Relaxed surfaces of NiMgO2 (P4/nmm)

Miller indices refer to the conventional cell with roughly a = 3.0 Å, c = 8.4 Å. A slab's termination, or an adsorbate's site, needn't be the most stable one. Unless it was free, the lattice is the bulk crystal's, which may come from another functional.

A (001) slab (8 Mg, 8 Ni and 16 O atoms), relaxed in r2SCAN+U:
32
Lattice="2.9679 0 0 0 5.9323 0 0 0 28.9714" pbc="T T F"
O 2.226 2.223 7.139
O 2.226 5.189 7.139
Mg 0.742 0.74 7.215
Mg 0.742 3.706 7.215
O 0.742 0.741 9.269
Ni 2.226 2.223 9.253
O 0.742 3.707 9.269
Ni 2.226 5.189 9.253
Ni 0.742 0.735 11.342
O 2.226 2.217 11.335
Ni 0.742 3.701 11.342
O 2.226 5.183 11.335
O 0.742 0.734 13.442
Mg 2.226 2.218 13.415
O 0.742 3.701 13.442
Mg 2.226 5.184 13.415
O 2.226 2.218 15.529
O 2.226 5.184 15.529
Mg 0.742 0.734 15.556
Mg 0.742 3.701 15.556
O 0.742 0.735 17.636
Ni 2.226 2.217 17.63
O 0.742 3.701 17.636
Ni 2.226 5.184 17.63
Ni 0.742 0.729 19.718
O 2.226 2.211 19.703
Ni 0.742 3.695 19.718
O 2.226 5.177 19.703
O 0.742 0.729 21.832
Mg 2.226 2.212 21.756
O 0.742 3.695 21.832
Mg 2.226 5.178 21.756

A (110) slab (20 Mg, 20 Ni and 40 O atoms), relaxed in r2SCAN+U:
80
Lattice="8.3691 0 0 0.0034 8.3921 0 0 0 22.7157" pbc="T T F"
O 1.029 0.003 7.154
Mg 3.114 0.002 7.19
O 5.234 0.001 7.154
Ni 1.039 2.098 7.19
O 3.135 2.1 7.152
Mg 5.256 2.099 7.191
O 7.34 2.098 7.159
O 1.03 4.199 7.154
Mg 3.115 4.198 7.19
O 5.236 4.197 7.154
Ni 7.333 4.194 7.195
Ni 1.04 6.294 7.19
O 3.136 6.296 7.152
Mg 5.257 6.295 7.191
O 7.342 6.294 7.159
Ni 7.335 8.39 7.195
Ni 1.039 0.005 9.245
Ni 7.326 2.101 9.25
Ni 1.041 4.201 9.245
Ni 7.328 6.297 9.25
O 3.141 0.004 9.268
Mg 5.251 0.003 9.26
O 7.328 0.003 9.261
O 1.037 2.104 9.255
Mg 3.115 2.102 9.259
O 5.224 2.101 9.269
O 3.143 4.2 9.268
Mg 5.252 4.199 9.26
O 7.33 4.199 9.261
O 1.039 6.3 9.255
Mg 3.117 6.298 9.259
O 5.226 6.297 9.269
O 1.03 0.006 11.356
Mg 3.109 0.005 11.357
O 5.23 0.004 11.358
Ni 7.328 0.003 11.36
Ni 1.036 2.104 11.356
O 3.135 2.103 11.357
Mg 5.255 2.102 11.358
O 7.334 2.101 11.36
O 1.031 4.202 11.356
Mg 3.111 4.201 11.357
O 5.231 4.2 11.358
Ni 7.329 4.199 11.36
Ni 1.038 6.3 11.356
O 3.136 6.299 11.357
Mg 5.257 6.298 11.358
O 7.336 6.297 11.36
O 3.14 0.006 13.446
O 5.223 2.103 13.448
O 3.141 4.202 13.446
O 5.225 6.299 13.448
Ni 1.038 0.006 13.466
Mg 5.249 0.005 13.457
O 7.327 0.002 13.46
O 1.036 2.104 13.455
Mg 3.114 2.104 13.456
Ni 7.325 2.102 13.471
Ni 1.039 4.202 13.466
Mg 5.25 4.201 13.457
O 7.328 4.198 13.46
O 1.038 6.3 13.455
Mg 3.115 6.3 13.456
Ni 7.327 6.298 13.471
Mg 3.108 0.007 15.524
Ni 7.325 0.009 15.526
Ni 1.032 2.108 15.521
Mg 5.25 2.105 15.526
Mg 3.11 4.203 15.524
Ni 7.327 4.205 15.526
Ni 1.034 6.305 15.521
Mg 5.252 6.301 15.526
O 1.024 0.009 15.557
O 5.229 0.007 15.563
O 3.13 2.106 15.562
O 7.335 2.104 15.562
O 1.026 4.205 15.557
O 5.231 4.203 15.563
O 3.132 6.302 15.562
O 7.337 6.3 15.562
